Relaxed point defects in TaCu3S2Se2 (Pmn21)

Each is one defect in a periodic cell, named by the atoms that it adds and removes. Nearby atoms may have rearranged, and its site needn't be the most stable one. Unless it was free, the lattice is the bulk crystal's, which may come from another functional.

Hf in place of one Ta atom (Cu60HfS40Se40Ta19, charge -1), relaxed in r2SCAN:
160
Lattice="15.3191 0 0 7.6596 -6.6277 -12.7692 7.6596 13.2554 -6.3846" pbc="T T T"
Se 13.381 4.378 -16.788
Se 17.28 4.383 -16.783
Se 21.046 4.374 -16.786
Se 24.931 4.379 -16.782
S 15.316 7.69 -16.796
S 19.153 7.704 -16.83
S 22.975 7.7 -16.791
S 26.803 7.703 -16.83
Cu 21.058 2.05 -16.011
Cu 24.885 2.046 -16.021
Cu 13.407 2.058 -16.003
Cu 17.22 2.056 -16.012
Ta 15.327 5.559 -15.942
Cu 19.176 5.63 -15.856
Ta 22.985 5.561 -15.939
Cu 26.82 5.628 -15.857
Se 9.55 -4.376 -13.588
Se 13.44 -4.38 -13.575
Se 17.205 -4.369 -13.576
Se 21.098 -4.376 -13.577
S 11.477 -1.076 -13.592
S 15.318 -1.122 -13.639
S 19.164 -1.075 -13.596
S 22.979 -1.123 -13.64
Se 13.44 2.239 -13.589
Se 17.195 2.237 -13.592
Se 21.094 2.234 -13.596
Se 24.869 2.233 -13.599
S 11.481 5.541 -13.589
S 15.319 5.516 -13.637
S 19.152 5.543 -13.589
S 22.976 5.506 -13.636
Se 17.203 8.847 -13.591
Se 13.432 8.852 -13.591
Se 21.1 8.866 -13.599
Se 24.866 8.866 -13.601
Cu 9.565 -2.037 -12.762
Cu 13.382 -2.046 -12.811
Cu 17.253 -2.028 -12.803
Cu 21.068 -2.032 -12.757
Cu 13.395 4.567 -12.831
Cu 17.238 4.566 -12.829
Cu 21.054 4.554 -12.821
Cu 24.892 4.554 -12.818
Cu 15.326 -5.653 -12.676
Ta 11.49 -5.566 -12.745
Ta 19.15 -5.562 -12.745
Cu 22.988 -5.648 -12.683
Cu 15.315 0.959 -12.679
Cu 22.982 0.95 -12.684
Ta 11.491 1.063 -12.741
Ta 19.146 1.064 -12.745
Cu 15.313 7.592 -12.667
Cu 22.985 7.594 -12.69
Ta 11.487 7.686 -12.743
Ta 19.154 7.689 -12.745
Se 9.675 -2.292 -10.392
Se 20.975 -2.283 -10.386
Se 13.376 -2.238 -10.389
Se 17.278 -2.233 -10.383
S 11.496 1.109 -10.439
S 15.312 1.087 -10.411
S 19.141 1.116 -10.444
S 22.978 1.163 -10.444
Se 9.624 4.406 -10.389
Se 13.379 4.393 -10.399
Se 17.278 4.396 -10.399
Se 21.037 4.399 -10.392
S 11.503 7.75 -10.436
S 15.321 7.718 -10.399
S 19.14 7.747 -10.439
S 22.975 7.717 -10.419
Se 13.378 11.015 -10.383
Se 17.281 11.018 -10.386
Se 21.038 11.015 -10.397
Se 24.937 11.018 -10.393
Cu 9.561 -4.584 -9.641
Cu 13.398 -4.572 -9.638
Cu 17.227 -4.575 -9.645
Cu 21.063 -4.578 -9.639
Ta 15.324 -1.056 -9.56
Cu 21.062 2.049 -9.628
Cu 9.569 2.05 -9.632
Cu 13.404 2.064 -9.619
Cu 17.219 2.06 -9.633
Ta 15.326 5.572 -9.56
Ta 22.986 5.576 -9.561
Cu 9.565 8.68 -9.635
Cu 13.416 8.698 -9.601
Cu 17.223 8.698 -9.61
Cu 21.063 8.685 -9.627
Hf 7.668 -1.042 -9.531
Cu 11.47 -0.977 -9.462
Cu 19.186 -0.961 -9.451
Cu 11.509 5.669 -9.467
Cu 19.162 5.667 -9.472
S 15.317 -1.113 -7.255
S 7.655 5.512 -7.255
S 15.319 5.514 -7.256
S 22.982 12.148 -7.255
S 11.502 -1.073 -7.192
S 19.134 -1.077 -7.186
Se 5.778 2.239 -7.205
Se 9.553 2.249 -7.208
Se 13.442 2.244 -7.202
Se 17.2 2.24 -7.208
S 11.494 5.552 -7.202
S 19.143 5.551 -7.205
Se 9.537 8.866 -7.21
Se 13.439 8.873 -7.187
Se 17.193 8.867 -7.188
Se 21.098 8.868 -7.208
S 15.325 12.15 -7.25
S 11.489 12.173 -7.206
S 19.152 12.177 -7.207
S 7.663 -1.132 -7.144
Cu 5.72 -2.074 -6.442
Cu 9.602 -2.078 -6.447
Cu 13.402 -2.063 -6.439
Cu 17.223 -2.065 -6.435
Ta 11.493 1.069 -6.355
Ta 19.149 1.068 -6.356
Cu 5.729 4.561 -6.444
Cu 9.581 4.573 -6.444
Cu 13.4 4.569 -6.436
Cu 17.234 4.565 -6.438
Ta 11.486 7.695 -6.358
Ta 19.149 7.693 -6.359
Cu 9.577 11.197 -6.44
Cu 13.403 11.209 -6.442
Cu 17.241 11.204 -6.437
Cu 21.062 11.199 -6.446
Cu 7.672 0.974 -6.303
Cu 15.32 0.966 -6.294
Cu 7.655 7.589 -6.295
Cu 15.31 7.585 -6.283
S 11.482 7.729 -4.055
S 19.154 7.728 -4.056
S 3.837 1.116 -4.048
S 7.662 1.089 -4.016
S 11.488 1.113 -4.048
S 15.314 1.085 -4.023
Se 5.72 4.385 -4.014
Se 9.612 4.388 -4.017
Se 13.376 4.384 -4.011
Se 17.277 4.386 -4.013
S 7.656 7.706 -4.026
S 15.314 7.702 -4.017
Ta 7.668 -1.055 -3.171
Ta 15.325 -1.059 -3.175
Cu 5.754 2.063 -3.22
Cu 9.566 2.062 -3.226
Cu 13.403 2.06 -3.224
Cu 17.225 2.054 -3.24
Ta 7.665 5.566 -3.172
Ta 15.325 5.559 -3.167
Cu 3.847 -0.969 -3.086
Cu 11.499 -0.971 -3.086
Cu 3.844 5.646 -3.088
Cu 11.496 5.645 -3.095
